Relaxed structures from a DFT study of one Ga atom on free-standing graphene with a six-atom hole (one ring) whose 6 rim atoms are replaced by N

They can include metastable forms and reference structures, such as a clean host or a free molecule. Learned potentials proposed many of the starting structures, and made any amorphous part.

A slab (C60GaN6), relaxed in r2SCAN+rVV10:
67
Lattice="14.7285 0 0 -7.3642 12.7552 0 0 0 14" pbc="T T F"
C 3.648 0.727 6.639
C 6.162 0.691 6.647
C 8.636 0.691 6.645
C 11.145 0.72 6.639
N 2.488 1.405 6.631
C 4.918 1.395 6.643
C 7.396 1.397 6.642
C 9.874 1.393 6.64
N 12.308 1.399 6.628
C 2.484 2.746 6.64
C 12.319 2.743 6.633
N 0.036 2.82 6.628
C 4.93 2.811 6.641
C 7.398 2.817 6.637
C 9.868 2.81 6.636
C -1.13 3.486 6.636
C 1.2 3.488 6.642
C 3.696 3.509 6.645
C 6.166 3.526 6.638
C 8.628 3.526 6.635
C 11.099 3.509 6.637
C 3.709 4.935 6.65
C 6.169 4.943 6.639
C 8.627 4.945 6.635
C 11.087 4.935 6.64
C -2.418 5.645 6.649
C 4.936 5.652 6.646
C 7.396 5.659 6.637
C 9.855 5.657 6.637
C 4.942 7.074 6.65
C 7.396 7.083 6.641
C 9.849 7.083 6.642
C 6.17 7.798 6.645
C 8.615 7.81 6.643
C 6.21 9.223 6.644
C 8.568 9.244 6.646
N 7.383 9.911 6.645
C -4.885 9.975 6.645
C 4.946 9.953 6.648
N -4.878 11.322 6.636
N 4.956 11.313 6.647
C -3.72 12.003 6.645
C 3.785 12.006 6.649
C -1.186 4.919 6.65
C 1.255 4.919 6.656
C 0.034 5.638 6.659
C 2.484 5.643 6.658
C -2.424 7.067 6.656
C 0.035 7.066 6.666
C 2.491 7.063 6.663
C -3.656 7.788 6.651
C -1.195 7.778 6.664
C 1.26 7.777 6.667
C 3.72 7.78 6.658
C -3.667 9.211 6.654
C -1.196 9.198 6.666
C 1.267 9.198 6.668
C 3.732 9.205 6.659
C -2.436 9.914 6.66
C 0.033 9.907 6.667
C 2.5 9.91 6.664
C -2.446 11.33 6.657
C 0.036 11.326 6.66
C 2.52 11.329 6.658
C -1.205 12.033 6.655
C 1.274 12.034 6.654
Ga 7.059 12.161 7.372

A slab (C60GaN6), relaxed in r2SCAN+rVV10:
67
Lattice="14.7285 0 0 -7.3642 12.7552 0 0 0 14" pbc="T T F"
C 11.11 0.727 6.642
N 12.269 1.408 6.639
C 2.445 2.777 6.644
C 4.891 2.82 6.645
C 1.18 3.507 6.647
C 3.659 3.524 6.641
C 6.124 3.532 6.645
C 1.221 4.932 6.649
C 3.671 4.949 6.635
C 6.131 4.953 6.641
C 2.448 5.655 6.639
C 4.9 5.667 6.634
C 7.356 5.664 6.65
C 2.455 7.078 6.638
C 4.907 7.087 6.632
C 7.357 7.092 6.649
C 1.221 7.787 6.649
C 3.682 7.795 6.632
C 6.136 7.811 6.637
C 1.225 9.204 6.649
C 3.695 9.22 6.632
C 6.191 9.242 6.631
C 2.461 9.919 6.639
N 7.355 9.91 6.632
C 4.906 9.983 6.626
C 2.473 11.335 6.641
N 4.903 11.325 6.62
C 1.229 12.039 6.65
C 3.743 12.003 6.632
C 3.606 0.724 6.657
C 6.117 0.696 6.655
C 8.596 0.697 6.651
N 2.435 1.417 6.653
C 4.871 1.401 6.654
C 7.355 1.404 6.652
C 9.837 1.4 6.652
N 0.007 2.819 6.654
C 7.358 2.823 6.651
C 9.827 2.816 6.659
C 12.276 2.755 6.657
C -1.178 3.486 6.662
C 8.587 3.532 6.657
C 11.057 3.519 6.665
C -1.224 4.92 6.669
C 11.047 4.942 6.673
C 8.586 4.952 6.66
C -2.458 5.647 6.674
C -0.005 5.647 6.661
C 9.814 5.663 6.67
C -2.464 7.073 6.676
C -0.005 7.071 6.661
C 9.809 7.085 6.671
C -3.696 7.795 6.677
C -1.236 7.785 6.671
C 8.577 7.811 6.66
C -3.708 9.221 6.675
C -1.237 9.204 6.67
C 8.521 9.244 6.651
C -2.477 9.92 6.673
C -0.007 9.913 6.66
C -4.928 9.987 6.661
N -4.917 11.331 6.651
C -2.483 11.337 6.667
C -0.005 11.332 6.657
C -3.754 12.01 6.66
C -1.246 12.039 6.661
Ga 0.329 0.574 7.38

A slab (C60GaN6), relaxed in r2SCAN+rVV10:
67
Lattice="14.7285 0 0 -7.3642 12.7552 0 0 0 14" pbc="T T F"
Ga 0.326 0.564 6.63
C 8.596 0.698 7.35
C -1.178 3.486 7.345
C -1.224 4.92 7.337
C 1.221 4.932 7.343
C 11.047 4.942 7.35
C -2.458 5.647 7.341
C -0.005 5.647 7.335
C 2.448 5.656 7.347
C -2.464 7.073 7.337
C -0.005 7.071 7.329
C 2.455 7.078 7.339
C -3.696 7.795 7.344
C -1.236 7.785 7.33
C 1.221 7.788 7.33
C 3.682 7.795 7.345
C -3.708 9.221 7.343
C -1.237 9.204 7.33
C 1.225 9.204 7.328
C 3.695 9.221 7.342
C -2.477 9.92 7.337
C -0.007 9.913 7.328
C 2.461 9.919 7.334
C -2.483 11.337 7.343
C -0.005 11.333 7.335
C 2.473 11.335 7.338
C -1.245 12.039 7.342
C 1.229 12.039 7.339
C 3.606 0.725 7.356
C 6.117 0.697 7.354
C 11.111 0.728 7.354
N 2.436 1.417 7.357
C 4.871 1.401 7.358
C 7.355 1.404 7.357
C 9.837 1.4 7.352
N 12.269 1.409 7.359
N 0.007 2.819 7.35
C 2.445 2.777 7.36
C 4.891 2.821 7.365
C 7.358 2.824 7.366
C 9.827 2.817 7.357
C 12.276 2.756 7.352
C 1.18 3.507 7.353
C 3.659 3.525 7.362
C 6.124 3.532 7.369
C 8.587 3.532 7.364
C 11.058 3.52 7.352
C 3.671 4.95 7.359
C 6.131 4.953 7.369
C 8.586 4.952 7.365
C 4.9 5.667 7.363
C 7.356 5.665 7.368
C 9.814 5.663 7.357
C 4.908 7.087 7.357
C 7.357 7.092 7.365
C 9.809 7.085 7.354
C 6.136 7.812 7.361
C 8.577 7.811 7.36
C 6.191 9.243 7.363
C 8.521 9.245 7.364
N 7.355 9.91 7.371
C -4.928 9.987 7.357
C 4.907 9.984 7.356
N -4.917 11.331 7.366
N 4.903 11.326 7.364
C -3.754 12.01 7.355
C 3.743 12.003 7.352

A slab (C60N6), relaxed in r2SCAN+rVV10:
66
Lattice="14.7285 0 0 -7.3642 12.7552 0 0 0 14" pbc="T T F"
C 3.65 0.727 0.023
C 6.162 0.689 0.02
C 8.632 0.69 0.012
C 11.145 0.727 0.005
N 2.493 1.404 0.024
C 4.918 1.394 0.021
C 7.397 1.393 0.014
C 9.876 1.395 0.005
N 12.301 1.403 0.003
C 2.485 2.743 0.023
C 12.309 2.743 0.006
N 0.033 2.824 0.015
C 4.929 2.81 0.02
C 7.397 2.819 0.011
C 9.866 2.81 0.002
C -1.131 3.487 0.011
C 1.197 3.487 0.02
C 3.698 3.509 0.022
C 6.168 3.525 0.016
C 8.626 3.525 0.005
C 11.096 3.508 0.003
C -1.188 4.92 0.015
C 1.254 4.92 0.022
C 3.71 4.938 0.022
C 6.171 4.943 0.016
C 8.624 4.943 0.007
C 11.085 4.938 0.007
C -2.42 5.644 0.013
C 0.033 5.636 0.022
C 2.486 5.645 0.024
C 4.937 5.656 0.019
C 7.397 5.654 0.012
C 9.858 5.655 0.008
C -2.428 7.066 0.019
C 0.033 7.068 0.029
C 2.494 7.066 0.028
C 4.945 7.078 0.019
C 7.398 7.085 0.013
C 9.85 7.077 0.012
C -3.655 7.783 0.016
C -1.193 7.779 0.027
C 1.259 7.779 0.032
C 3.721 7.784 0.022
C 6.177 7.802 0.014
C 8.618 7.802 0.012
C -3.666 9.213 0.019
C -1.196 9.196 0.03
C 1.262 9.196 0.032
C 3.732 9.213 0.02
C 6.233 9.235 0.012
C 8.563 9.234 0.013
C -2.436 9.912 0.025
C 0.033 9.903 0.032
C 2.501 9.912 0.024
N 7.398 9.898 0.011
C -4.879 9.978 0.016
C 4.945 9.979 0.012
N -4.871 11.318 0.019
C -2.446 11.327 0.024
C 0.033 11.328 0.026
C 2.511 11.327 0.017
N 4.937 11.318 0.008
C -3.715 11.995 0.023
C -1.202 12.032 0.024
C 1.268 12.032 0.019
C 3.78 11.996 0.009
